Relaxed surfaces of Sc4P3 (I4/mmm)

Miller indices refer to the conventional cell with roughly a = 5.3 Å, c = 10.6 Å. A slab's termination, or an adsorbate's site, needn't be the most stable one. Unless it was free, the lattice is the bulk crystal's, which may come from another functional.

A (100) slab (12 P and 16 Sc atoms), relaxed in r2SCAN:
28
Lattice="5.2501 0 0 0 10.4626 0 0 0 22.7751" pbc="T T F"
P 2.625 2.568 7.271
P 2.625 7.895 7.271
P 0 5.231 7.377
Sc 2.625 0 7.62
Sc 0 2.682 7.575
Sc 2.625 5.231 7.558
Sc 0 7.781 7.575
Sc 2.625 2.566 10.047
Sc 0 5.231 10.043
Sc 2.625 7.897 10.047
Sc 0 0 10.093
P 2.625 0 10.136
P 0 2.629 10.102
P 0 7.833 10.102
P 0 5.231 12.639
Sc 2.625 0 12.732
P 2.625 2.602 12.674
Sc 0 2.665 12.728
Sc 2.625 5.231 12.682
Sc 0 7.797 12.728
P 2.625 7.861 12.674
Sc 0 0 15.217
Sc 2.625 2.55 15.2
Sc 0 5.231 15.155
Sc 2.625 7.913 15.2
P 2.625 0 15.398
P 0 2.664 15.504
P 0 7.799 15.504

A (001) slab (9 P and 12 Sc atoms), relaxed in r2SCAN with the first 7 atoms held:
21
Lattice="5.2501 0 0 0 5.2501 0 0 0 28.0326" pbc="T T F"
Sc 2.625 0 12.681
Sc 0 2.625 12.681
P 2.625 2.625 12.681
Sc 2.625 2.625 15.243
P 2.625 0 15.297
P 0 2.625 15.297
Sc 0 0 15.351
P 0 0 7.19
Sc 2.625 0 7.574
Sc 0 2.625 7.574
Sc 0 0 9.966
P 2.625 0 10.076
P 0 2.625 10.076
Sc 2.625 2.625 10.107
P 0 0 17.9
Sc 2.625 0 17.924
Sc 0 2.625 17.924
Sc 0 0 20.428
Sc 2.625 2.625 20.409
P 2.625 0 20.591
P 0 2.625 20.591
